Relaxed surfaces of Sc4AsTe3 (P63/mmc)

Miller indices refer to the conventional cell with roughly a = 4.1 Å, c = 26.9 Å. A slab's termination, or an adsorbate's site, needn't be the most stable one. Unless it was free, the lattice is the bulk crystal's, which may come from another functional.

A (10-10) slab (6 As, 24 Sc and 18 Te atoms), relaxed in r2SCAN+rVV10:
48
Lattice="4.0414 0 0 0 27.0574 0 0 0 26.5666" pbc="T T F"
Te 2.021 3.336 7.525
Te 2.021 10.193 7.525
Sc 0 4.918 8.859
Sc 0 8.61 8.859
Sc 0 1.624 8.974
Sc 0 11.904 8.974
Te 2.021 20.293 9.376
As 2.021 0.081 9.796
As 2.021 13.448 9.796
Te 2.021 6.764 9.927
Sc 0 18.705 10.769
Sc 0 21.881 10.769
Sc 0 14.758 10.995
Sc 0 25.828 10.995
Te 0 3.341 11.239
Te 0 10.188 11.239
Te 2.021 16.818 11.795
Te 2.021 23.768 11.795
Sc 2.021 1.436 12.266
Sc 2.021 12.093 12.266
Sc 2.021 5.058 12.357
Sc 2.021 8.471 12.357
Te 0 20.293 13.098
As 0 0 13.283
As 0 13.529 13.283
Te 0 6.764 13.468
Sc 2.021 18.587 14.21
Sc 2.021 22 14.21
Sc 2.021 14.964 14.301
Sc 2.021 25.622 14.301
Te 2.021 3.29 14.772
Te 2.021 10.239 14.772
Te 0 16.869 15.327
Te 0 23.717 15.327
Sc 0 1.229 15.571
Sc 0 12.299 15.571
Sc 0 5.176 15.797
Sc 0 8.352 15.797
Te 2.021 20.293 16.64
As 2.021 13.61 16.771
As 2.021 26.976 16.771
Te 2.021 6.764 17.191
Sc 0 15.153 17.592
Sc 0 25.433 17.592
Sc 0 18.447 17.708
Sc 0 22.139 17.708
Te 2.021 16.864 19.041
Te 2.021 23.722 19.041

A (10-16) slab (8 As, 32 Sc and 24 Te atoms), relaxed in r2SCAN+rVV10 with the first 24 atoms held:
64
Lattice="4.0414 0 0 0 34.2505 0 0 0 26.7355" pbc="T T F"
Sc 2.021 30.35 11.378
Te 2.021 19.51 11.826
Sc 0 25.33 11.912
As 0 6.396 11.985
As 2.021 23.521 11.985
Sc 0 21.712 12.058
Te 2.021 27.531 12.144
Sc 2.021 16.692 12.593
Sc 0 3.871 12.98
Te 2.021 9.691 13.066
Sc 0 11.794 13.221
Te 2.021 13.885 13.368
Te 0 31.011 13.368
Sc 2.021 33.102 13.514
Te 0 0.954 13.67
Sc 2.021 6.774 13.756
Sc 0 28.204 14.143
Te 0 17.364 14.591
Sc 2.021 23.184 14.677
As 2.021 4.25 14.75
Sc 2.021 19.566 14.823
As 0 21.375 14.75
Te 0 25.385 14.909
Sc 0 14.546 15.358
Te 0 0.851 7.679
Te 0 4.967 7.934
Sc 0 7.73 7.987
Sc 2.021 2.849 8.167
Sc 0 32.458 8.811
Te 0 21.625 8.953
As 0 25.571 9.137
As 2.021 8.647 9.237
Te 0 29.614 9.197
Sc 2.021 23.719 9.391
Sc 2.021 27.314 9.361
Sc 0 18.979 9.955
Sc 2.021 5.978 10.169
Te 0 11.947 10.264
Te 0 16.11 10.366
Sc 2.021 13.937 10.591
Te 2.021 33.161 10.625
Sc 0 1.011 10.677
Te 2.021 3.091 10.947
Sc 0 8.93 11.017
Sc 2.021 1.715 15.718
Te 0 7.555 15.789
Sc 2.021 9.634 16.059
Te 0 11.735 16.111
Sc 0 30.958 16.145
Te 2.021 28.786 16.369
Te 2.021 32.949 16.471
Sc 0 4.667 16.567
Sc 2.021 25.917 16.78
Sc 0 21.176 17.345
Sc 0 17.582 17.374
As 0 1.998 17.498
Te 2.021 15.282 17.539
As 2.021 19.325 17.598
Te 2.021 23.271 17.783
Sc 2.021 12.438 17.924
Sc 0 7.796 18.568
Sc 2.021 2.915 18.749
Te 2.021 5.678 18.801
Te 2.021 9.795 19.056

A (10-18) slab (10 As, 40 Sc and 30 Te atoms), relaxed in r2SCAN+rVV10:
80
Lattice="4.0414 0 0 0 38.9371 0 0 0 26.4174" pbc="T T F"
Te 0 9.839 7.464
Te 0 19.827 7.535
Sc 2.021 11.863 8.032
Te 0 14.091 8.006
Sc 0 17.015 8.148
Te 0 33.631 8.054
Sc 0 6.921 8.273
Sc 2.021 21.851 8.298
As 0 23.724 8.288
As 0 4.34 8.456
Sc 2.021 25.438 8.684
Te 0 27.78 8.675
Sc 0 30.738 8.663
Sc 2.021 35.591 8.807
Te 0 37.788 9.002
Sc 0 1.828 9.255
Te 2.021 7.52 10.148
Te 2.021 17.389 10.073
Sc 2.021 14.49 10.215
Sc 2.021 4.522 10.258
Sc 0 9.6 10.414
Sc 0 19.544 10.544
Te 2.021 31.095 10.579
Te 2.021 11.636 10.827
As 2.021 1.888 10.917
As 2.021 21.318 10.862
Sc 2.021 28.185 10.856
Sc 0 23.115 11.006
Sc 0 33.171 10.99
Sc 2.021 38.177 11.349
Te 2.021 25.281 11.503
Te 2.021 35.205 11.571
Te 0 14.851 12.38
Te 0 4.958 12.519
Sc 0 1.97 12.705
Sc 0 11.983 12.872
Sc 2.021 7.004 13.004
Sc 2.021 16.995 12.995
Te 0 28.508 13.022
As 0 18.802 13.209
As 0 38.271 13.209
Te 0 9.096 13.395
Sc 2.021 20.61 13.423
Sc 2.021 30.601 13.413
Sc 0 25.622 13.546
Sc 0 35.634 13.712
Te 0 32.647 13.898
Te 0 22.754 14.038
Te 2.021 2.399 14.846
Te 2.021 12.323 14.914
Sc 2.021 38.364 15.069
Sc 0 4.434 15.428
Sc 0 14.49 15.412
As 2.021 35.716 15.501
Sc 2.021 9.42 15.562
As 2.021 16.286 15.556
Te 2.021 25.969 15.59
Te 2.021 6.51 15.838
Sc 0 18.06 15.874
Sc 0 28.004 16.004
Sc 2.021 23.114 16.203
Sc 2.021 33.083 16.159
Te 2.021 20.215 16.344
Te 2.021 30.084 16.27
Sc 0 35.777 17.162
Te 0 38.754 17.416
Sc 2.021 2.014 17.61
Te 0 9.825 17.742
Sc 2.021 12.166 17.733
Sc 0 6.867 17.754
As 0 33.264 17.962
As 0 13.88 18.129
Sc 2.021 15.754 18.12
Sc 0 30.683 18.144
Sc 0 20.59 18.269
Te 0 3.973 18.363
Te 0 23.514 18.411
Sc 2.021 25.741 18.386
Te 0 17.777 18.882
Te 0 27.765 18.953

A (10-12) slab (8 As, 32 Sc and 24 Te atoms), relaxed in r2SCAN+rVV10:
64
Lattice="4.0414 0 0 0 27.9482 0 0 0 28.4537" pbc="T T F"
Te 0 19.655 7.251
Te 0 1.874 7.64
Sc 0 11.098 8.267
Sc 2.021 17.727 8.255
Te 0 15.737 8.713
Sc 2.021 27.841 8.693
Sc 2.021 20.854 8.968
As 2.021 12.378 9.126
As 0 26.15 9.174
Sc 2.021 3.134 9.282
Te 0 8.522 9.275
Sc 2.021 24.622 10.099
Sc 2.021 6.72 10.322
Te 0 22.443 10.421
Te 0 4.689 10.739
Sc 0 13.297 10.669
Te 2.021 18.755 10.871
Sc 2.021 10.267 10.986
Te 2.021 1.093 11.266
Sc 0 16.749 11.426
Sc 0 26.937 11.849
Te 2.021 14.825 12.252
Sc 0 20.179 12.344
As 0 11.301 12.519
As 2.021 25.328 12.621
Sc 0 2.555 12.741
Te 2.021 7.922 12.868
Sc 0 23.659 13.251
Sc 0 5.891 13.412
Te 2.021 21.572 13.898
Sc 2.021 12.363 13.956
Te 0 17.854 14.176
Te 2.021 3.958 14.278
Sc 0 9.449 14.497
Te 0 0.24 14.555
Sc 2.021 15.921 15.042
Sc 2.021 26.101 15.203
Te 0 13.89 15.586
Sc 2.021 19.257 15.713
As 0 24.432 15.833
As 2.021 10.511 15.935
Sc 2.021 1.633 16.11
Te 0 6.987 16.202
Sc 2.021 22.823 16.605
Sc 2.021 5.063 17.028
Te 0 20.719 17.188
Sc 0 11.545 17.468
Te 0 3.057 17.583
Te 2.021 17.123 17.715
Sc 2.021 8.515 17.785
Te 2.021 27.317 18.032
Sc 0 15.092 18.132
Sc 0 25.138 18.355
Te 2.021 13.29 19.178
Sc 0 18.678 19.172
As 0 9.434 19.328
As 2.021 23.61 19.28
Sc 0 0.958 19.486
Te 2.021 6.075 19.741
Sc 0 21.919 19.761
Sc 0 4.085 20.198
Sc 2.021 10.713 20.186
Te 2.021 19.938 20.814
Te 2.021 2.157 21.202

A (10-14) slab (8 As, 32 Sc and 24 Te atoms), relaxed in r2SCAN+rVV10:
64
Lattice="4.0414 0 0 0 30.4648 0 0 0 27.5702" pbc="T T F"
Sc 0 9.359 8.002
Sc 0 20.39 8.19
Te 0 6.647 8.502
Te 0 17.675 8.587
Te 2.021 29.564 8.624
Te 0 2.667 9.089
As 2.021 10.414 9.124
Sc 2.021 4.644 9.189
Sc 0 27.477 9.218
Sc 2.021 15.668 9.297
As 2.021 25.731 9.322
Te 0 13.69 9.39
Te 2.021 21.912 9.466
Sc 0 24.037 9.799
Sc 0 0.104 10.458
Sc 2.021 7.984 10.512
Sc 2.021 19.029 10.455
Sc 0 11.018 10.823
Te 2.021 5.313 11.899
Sc 0 3.183 12.01
Te 2.021 16.432 11.978
Te 0 28.044 11.995
Sc 2.021 25.858 12.133
As 0 8.7 12.208
Sc 0 14.322 12.271
Te 2.021 1.1 12.378
Te 0 20.066 12.439
As 0 24.081 12.394
Sc 2.021 22.276 12.522
Te 2.021 12.254 12.647
Sc 0 17.458 13.742
Sc 0 6.495 13.769
Sc 2.021 9.494 13.802
Sc 2.021 28.996 13.828
Te 0 3.736 14.923
Sc 0 24.178 15.049
Te 2.021 26.388 15.131
Te 0 14.889 15.192
As 2.021 22.373 15.176
Sc 2.021 1.667 15.299
As 2.021 7.289 15.362
Sc 0 20.596 15.437
Sc 2.021 12.806 15.561
Te 2.021 18.41 15.575
Te 0 30.022 15.592
Te 0 10.676 15.671
Sc 2.021 4.972 16.748
Sc 0 8.005 17.058
Sc 2.021 15.885 17.112
Sc 0 27.425 17.115
Sc 2.021 22.417 17.771
Te 0 24.542 18.104
Te 2.021 2.299 18.18
As 0 20.723 18.248
Sc 0 0.321 18.273
As 0 5.575 18.446
Sc 0 11.345 18.381
Sc 2.021 18.977 18.352
Te 2.021 13.322 18.482
Te 0 16.89 18.946
Te 2.021 28.779 18.983
Te 2.021 9.342 19.068
Sc 2.021 26.064 19.38
Sc 2.021 6.63 19.569

A (10-17) slab (8 As, 32 Sc and 24 Te atoms), relaxed in r2SCAN+rVV10 with the first 29 atoms held:
64
Lattice="4.0414 0 0 2.0207 36.5013 0 0 0 24.6291" pbc="T T F"
Te 4.041 25.467 10.231
Sc 4.041 4.739 10.349
Sc 2.021 27.645 10.629
Sc 4.041 36.309 10.605
Te 2.021 6.825 10.663
Te 4.041 15.582 10.723
As 4.041 29.454 10.693
Sc 4.041 22.599 10.781
Sc 2.021 31.263 10.757
Sc 2.021 17.667 11.037
Sc 4.041 12.621 11.19
Te 4.041 33.441 11.155
Te 4.041 19.741 11.342
As 4.041 10.028 11.99
Te 4.041 0.316 12.639
Sc 4.041 7.436 12.791
Te 2.021 23.118 12.825
Sc 2.021 2.39 12.943
Sc 4.041 25.295 13.223
Sc 2.021 33.96 13.199
Te 4.041 4.475 13.258
Te 2.021 13.232 13.317
As 2.021 27.105 13.287
Sc 2.021 20.249 13.376
Sc 4.041 28.914 13.352
Sc 4.041 15.317 13.632
Te 2.021 31.091 13.75
Sc 2.021 10.271 13.784
Te 2.021 17.392 13.936
Te 4.041 4.997 7.332
Te 2.021 27.779 7.539
Sc 4.041 12.168 7.827
Sc 2.021 7.001 7.884
Te 4.041 9.191 7.865
As 2.021 31.729 8.014
Te 2.021 17.913 8.063
Sc 4.041 29.847 8.121
Sc 4.041 2.203 8.166
Sc 2.021 25.045 8.329
Sc 4.041 33.462 8.364
Te 2.021 35.797 8.37
Te 2.021 22.129 8.53
Sc 4.041 19.918 8.57
Sc 2.021 14.889 8.689
As 2.021 12.335 9.47
Te 2.021 2.671 10.057
Sc 2.021 9.757 10.154
As 2.021 7.675 14.539
Sc 4.041 0.064 15.41
Te 4.041 34.372 15.459
Sc 2.021 5.076 15.62
Te 4.041 20.772 15.606
Sc 2.021 23.096 15.618
Sc 4.041 31.476 15.658
Sc 4.041 17.875 15.815
Te 2.021 2.017 15.904
Sc 2.021 26.697 15.859
As 4.041 24.824 15.967
Te 4.041 10.93 16.095
Sc 2.021 13.092 16.095
Sc 4.041 7.962 16.199
Te 4.041 28.757 16.449
Te 4.041 15.091 16.649
As 4.041 5.64 17.158

A (20-21) slab (12 As, 48 Sc and 36 Te atoms), relaxed in r2SCAN+rVV10 with the first 45 atoms held:
96
Lattice="4.0414 0 0 2.0207 54.2279 0 0 0 27.8761" pbc="T T F"
Te 2.021 23.366 11.694
Sc 4.041 41.582 11.703
Te 4.041 6.298 11.76
Sc 4.041 45.212 11.938
Sc 2.021 28.006 11.995
As 4.041 13.049 12.196
Sc 2.021 31.636 12.229
Sc 4.041 48.689 12.163
Sc 4.041 52.319 12.398
Sc 2.021 35.113 12.454
Te 4.041 19.799 12.633
Te 2.021 2.732 12.698
Sc 2.021 38.744 12.689
Te 2.021 43.384 12.989
Te 2.021 9.714 13.15
As 4.041 26.549 13.069
Sc 2.021 14.355 13.45
Te 2.021 50.367 13.441
Te 4.041 33.299 13.506
Sc 4.041 0.779 13.741
Sc 2.021 17.985 13.685
Sc 2.021 21.462 13.91
As 4.041 40.05 13.943
Sc 4.041 4.409 13.976
Sc 2.021 25.093 14.144
Sc 4.041 7.886 14.201
Sc 4.041 11.517 14.435
Te 2.021 29.733 14.444
Te 4.041 46.8 14.379
Te 4.041 16.157 14.735
As 4.041 53.55 14.816
Te 2.021 36.715 14.896
Te 4.041 23.14 15.187
Sc 2.021 41.356 15.196
Te 2.021 6.073 15.252
Sc 2.021 44.986 15.431
Sc 4.041 27.78 15.487
As 2.021 12.823 15.689
Sc 4.041 31.41 15.722
Sc 2.021 48.463 15.656
Sc 4.041 34.887 15.947
Sc 2.021 52.094 15.891
Te 2.021 19.573 16.126
Te 4.041 2.506 16.191
Sc 4.041 38.518 16.182
Te 2.021 30.109 7.416
Te 2.021 37.24 7.871
Sc 4.041 12.12 8.063
As 2.021 13.573 8.629
Sc 4.041 28.303 8.768
Sc 4.041 31.661 8.804
Te 2.021 20.133 8.941
Te 4.041 2.927 9.126
Sc 4.041 35.527 9.054
Sc 4.041 38.861 9.437
Te 4.041 9.745 9.5
As 2.021 26.701 9.53
Te 2.021 33.531 9.908
Sc 4.041 14.589 10.108
Sc 4.041 18.426 10.187
Sc 2.021 1.068 10.441
As 2.021 40.355 10.393
Sc 2.021 4.495 10.509
Sc 4.041 21.603 10.462
Sc 4.041 25.374 10.744
Sc 2.021 8.135 10.831
Te 2.021 47.034 10.77
Sc 2.021 11.762 10.856
Te 2.021 16.499 11.122
Te 4.041 29.956 11.063
As 2.021 53.708 11.239
Te 4.041 36.933 11.51
Te 4.041 43.166 16.375
As 2.021 26.389 16.646
Te 4.041 9.418 16.743
Sc 4.041 14.229 16.765
Te 4.041 50.144 16.822
Sc 2.021 0.503 17.137
Sc 4.041 17.621 17.137
Te 2.021 33.066 17.114
Sc 2.021 4.301 17.43
Sc 4.041 21.379 17.38
Sc 4.041 24.8 17.448
As 2.021 39.746 17.492
Sc 2.021 7.576 17.6
Te 2.021 46.569 17.976
Te 2.021 15.889 18.304
Sc 4.041 41.239 18.449
As 2.021 53.401 18.352
Te 2.021 22.945 18.76
Sc 4.041 44.572 18.83
Te 4.041 5.805 18.892
Sc 4.041 48.44 19.08
Sc 4.041 51.798 19.118
Te 2.021 42.86 20.013
Te 2.021 49.992 20.466

A (10-11) slab (6 As, 24 Sc and 18 Te atoms), relaxed in r2SCAN+rVV10 with the first 20 atoms held:
48
Lattice="4.0414 0 0 2.0207 27.2828 0 0 0 26.8074" pbc="T T F"
Te 4.041 5.81 11.388
Te 2.021 15.907 11.518
Sc 4.041 24.862 11.5
Te 2.021 2.191 12.096
As 4.041 12.519 12.256
Te 2.021 22.847 12.415
Sc 4.041 0.175 13.012
Te 2.021 9.13 12.994
Te 4.041 19.227 13.123
Sc 4.041 3.783 13.478
Sc 2.021 13.742 13.59
Sc 4.041 7.239 13.925
As 4.041 25.936 13.991
Sc 2.021 17.35 14.057
Sc 4.041 10.847 14.392
Sc 2.021 20.805 14.504
Te 2.021 5.361 14.859
Te 4.041 15.458 14.989
Sc 2.021 24.413 14.971
Te 4.041 1.742 15.567
Sc 4.041 11.843 8.062
Te 4.041 2.612 8.545
As 2.021 13.255 8.724
Te 4.041 9.389 9.353
Te 2.021 19.693 9.508
Sc 2.021 0.673 9.74
Sc 2.021 4.09 10.025
Sc 4.041 14.173 10.263
As 2.021 26.316 10.43
Sc 2.021 7.699 10.578
Sc 4.041 17.91 10.662
Sc 2.021 11.308 10.841
Sc 4.041 21.139 11.068
As 2.021 12.04 15.758
Te 4.041 22.406 15.778
Sc 4.041 26.965 16.382
Te 4.041 8.598 16.561
Te 2.021 18.761 16.713
Sc 2.021 3.453 16.919
Sc 4.041 13.391 16.891
Sc 2.021 6.707 17.301
Sc 4.041 16.725 17.502
As 2.021 25.558 17.51
Sc 4.041 20.563 17.93
Sc 4.041 23.912 18.174
Te 4.041 4.857 18.477
Te 2.021 14.925 18.55
Te 2.021 22.025 19.408

A (10-15) slab (8 As, 32 Sc and 24 Te atoms), relaxed in r2SCAN+rVV10 with the first 23 atoms held:
64
Lattice="4.0414 0 0 2.0207 32.2234 0 0 0 27.1794" pbc="T T F"
Sc 4.041 2.074 11.352
Te 4.041 32.201 11.386
Sc 2.021 17.869 11.842
As 4.041 7.558 12.12
Sc 4.041 29.471 12.399
Te 2.021 10.934 12.914
Sc 4.041 13.043 12.888
Te 2.021 15.139 12.855
Sc 4.041 5.129 13.328
Sc 2.021 24.515 13.362
Te 4.041 26.729 13.404
As 4.041 22.72 13.59
Te 4.041 18.71 13.775
Sc 2.021 20.924 13.818
Sc 2.021 8.087 13.852
Sc 2.021 0.173 14.291
Te 4.041 2.282 14.265
Te 2.021 30.3 14.324
Sc 4.041 15.968 14.781
As 2.021 5.657 15.059
Sc 2.021 27.57 15.338
Sc 2.021 11.142 15.827
Te 4.041 13.238 15.794
Sc 4.041 8.538 8.019
Te 4.041 5.783 8.208
Te 4.041 1.69 8.334
Sc 2.021 3.708 8.634
Sc 4.041 19.606 9.098
As 2.021 9.551 9.189
Sc 2.021 31.369 9.644
Te 4.041 16.928 9.76
Te 4.041 12.848 9.919
Sc 2.021 14.825 10.104
Sc 2.021 6.978 10.349
Te 2.021 28.578 10.279
As 2.021 24.583 10.555
Sc 4.041 26.331 10.643
Te 2.021 20.658 10.796
Sc 4.041 9.981 10.938
Sc 4.041 22.835 10.984
Te 2.021 4.173 11.382
Te 4.041 9.024 15.797
Sc 2.021 3.208 16.234
Sc 4.041 22.628 16.336
Te 2.021 24.805 16.28
As 2.021 20.835 16.471
Te 2.021 16.84 16.638
Sc 4.041 19.062 16.709
Sc 4.041 6.196 16.834
Sc 2.021 30.487 17.095
Te 2.021 0.27 17.25
Te 4.041 28.343 17.502
Sc 2.021 14.153 17.83
As 4.041 3.612 17.98
Sc 4.041 25.521 18.103
Sc 4.041 9.437 18.553
Te 2.021 11.403 18.83
Te 2.021 7.356 18.98
Sc 2.021 20.86 19.081
Sc 2.021 4.604 19.164
Sc 2.021 17.254 19.422
Te 4.041 22.991 19.375
As 4.041 19.051 19.477
Te 4.041 15.063 19.738

A (20-23) slab (12 As, 48 Sc and 36 Te atoms), relaxed in r2SCAN+rVV10 with the first 42 atoms held:
96
Lattice="4.0414 0 0 2.0207 55.1241 0 0 0 27.4262" pbc="T T F"
As 2.021 25.895 11.436
Te 2.021 1.65 11.485
Sc 4.041 20.743 11.625
Te 2.021 15.376 11.772
Sc 4.041 34.468 11.911
Te 4.041 46.484 11.865
Sc 2.021 40.98 11.986
As 4.041 11.948 12.295
Sc 4.041 24.314 12.318
Sc 2.021 54.705 12.272
Sc 4.041 38.04 12.604
Te 2.021 32.536 12.724
Sc 2.021 44.551 12.679
Te 2.021 8.519 12.818
Sc 4.041 3.152 12.965
Te 2.021 22.245 13.104
Te 4.041 28.879 13.203
As 4.041 53.124 13.154
Sc 2.021 47.972 13.343
Te 4.041 42.605 13.49
Sc 4.041 6.573 13.629
Te 4.041 18.588 13.583
Sc 2.021 13.084 13.704
Sc 2.021 26.81 13.99
As 2.021 39.176 14.013
Sc 2.021 51.543 14.035
Sc 4.041 10.144 14.322
Te 2.021 4.64 14.442
Sc 2.021 16.656 14.397
Te 4.041 35.748 14.536
Sc 2.021 30.381 14.683
Te 4.041 49.474 14.822
Te 4.041 0.984 14.921
As 4.041 25.229 14.872
Sc 2.021 20.076 15.06
Te 4.041 14.709 15.208
Sc 2.021 33.802 15.347
Te 2.021 45.817 15.301
Sc 4.041 40.313 15.422
As 2.021 11.281 15.731
Sc 4.041 54.039 15.708
Sc 2.021 23.648 15.753
Te 4.041 2.235 7.916
Sc 4.041 11.523 8.075
Te 2.021 47.159 8.24
As 2.021 12.896 8.817
Sc 2.021 0.268 9.039
Te 4.041 8.99 9.209
Sc 4.041 45.274 9.347
Sc 2.021 3.62 9.473
Sc 2.021 38.71 9.634
As 2.021 53.728 9.647
Te 2.021 29.526 9.678
Sc 4.041 48.472 9.872
Te 2.021 19.323 10.017
Te 2.021 43.347 9.968
Sc 2.021 7.222 10.326
Sc 4.041 13.723 10.409
As 4.041 39.958 10.549
Sc 4.041 52.261 10.69
Sc 2.021 10.822 10.807
Sc 4.041 27.535 10.759
Te 4.041 5.239 10.91
Te 2.021 36.255 10.907
Sc 4.041 17.458 11.045
Sc 4.041 30.916 11.248
Te 2.021 50.125 11.264
Sc 2.021 37.335 15.988
Sc 4.041 43.89 15.989
Te 4.041 31.866 16.068
Te 4.041 7.771 16.342
Sc 2.021 2.607 16.385
Te 4.041 21.59 16.433
Te 2.021 28.221 16.748
As 2.021 52.521 16.681
Sc 4.041 47.447 16.773
Sc 2.021 5.836 16.959
Sc 4.041 12.531 16.974
Te 2.021 17.893 17.132
Te 2.021 42.122 17.08
Sc 4.041 26.088 17.335
Sc 4.041 50.841 17.27
As 4.041 38.364 17.45
Sc 4.041 15.814 17.796
Te 4.041 3.917 18.024
Te 2.021 34.998 18.036
Sc 4.041 29.892 18.095
Sc 2.021 39.645 18.31
Te 2.021 48.832 18.34
As 2.021 24.617 18.367
Sc 4.041 19.611 18.462
Sc 4.041 33.06 18.612
Te 2.021 13.95 18.73
Sc 4.041 22.933 18.922
Te 2.021 31.193 19.735
Te 2.021 20.972 20.033

A (10-13) slab (8 As, 32 Sc and 24 Te atoms), relaxed in r2SCAN+rVV10 with the first 27 atoms held:
64
Lattice="4.0414 0 0 2.0207 29.0233 0 0 0 28.9024" pbc="T T F"
Sc 4.041 15.606 11.943
Te 2.021 6.613 12.207
As 4.041 10.08 12.301
Te 2.021 13.547 12.395
Sc 4.041 4.554 12.66
Te 2.021 27.847 12.939
Te 2.021 2.508 13.117
Sc 4.041 18.854 13.203
Sc 4.041 25.671 13.346
Sc 2.021 10.948 13.89
As 2.021 23.958 13.933
Sc 4.041 7.945 13.976
Sc 4.041 22.246 14.52
Sc 2.021 0.039 14.662
Te 4.041 16.386 14.749
Te 2.021 20.07 14.927
Sc 2.021 14.34 15.206
Te 4.041 5.347 15.47
As 2.021 8.814 15.564
Te 4.041 12.28 15.658
Sc 2.021 3.288 15.923
Te 4.041 26.581 16.202
Te 4.041 1.241 16.38
Sc 2.021 17.588 16.466
Sc 2.021 24.405 16.609
Sc 4.041 9.682 17.153
As 4.041 22.692 17.196
Sc 4.041 10.304 8.05
Te 4.041 18.96 8.067
Te 4.041 7.644 8.776
Sc 2.021 16.93 8.846
As 2.021 11.5 9.025
Te 4.041 14.918 9.09
Sc 2.021 5.684 9.591
Te 4.041 29.015 9.571
Te 4.041 3.711 9.75
Sc 2.021 19.955 9.907
Sc 2.021 26.93 10.292
As 4.041 25.159 10.598
Sc 2.021 9.2 10.663
Sc 4.041 12.246 10.652
Sc 4.041 1.234 11.281
Sc 2.021 23.535 11.351
Te 2.021 17.646 11.563
Te 4.041 21.334 11.553
Sc 2.021 6.667 17.192
Sc 2.021 20.99 17.741
Te 2.021 15.187 18.092
Te 4.041 18.851 18.084
Sc 2.021 27.794 18.077
Sc 4.041 13.145 18.333
Te 2.021 4.098 18.783
As 4.041 7.421 18.816
Sc 4.041 2.132 19.01
Te 2.021 11.226 19.099
Te 2.021 25.228 19.546
Te 2.021 0.181 19.842
Sc 2.021 8.571 19.836
Sc 4.041 16.548 19.752
Sc 4.041 23.064 19.771
As 2.021 21.436 20.507
Sc 4.041 19.695 20.783
Sc 4.041 26.677 20.902
Te 2.021 17.584 21.554

A (0001) slab (2 As, 8 Sc and 6 Te atoms), relaxed in r2SCAN+rVV10 with the first 10 atoms held:
16
Lattice="4.0414 0 0 -2.0207 3.5 0 0 0 40.0759" pbc="T T F"
Te 2.021 1.167 12.1
Sc 0 2.333 13.856
Te 0 0 15.599
Sc 0 2.333 17.341
Te 2.021 1.167 19.097
Sc 0 2.333 20.979
As 0 0 22.363
Sc 2.021 1.167 23.747
Te 0 2.333 25.629
Sc 2.021 1.167 27.385
Sc 2.021 1.167 7.554
As 0 0 8.799
Sc 0 2.333 10.209
Te 0 0 29.143
Sc 2.021 1.167 31.073
Te 0 2.333 32.626
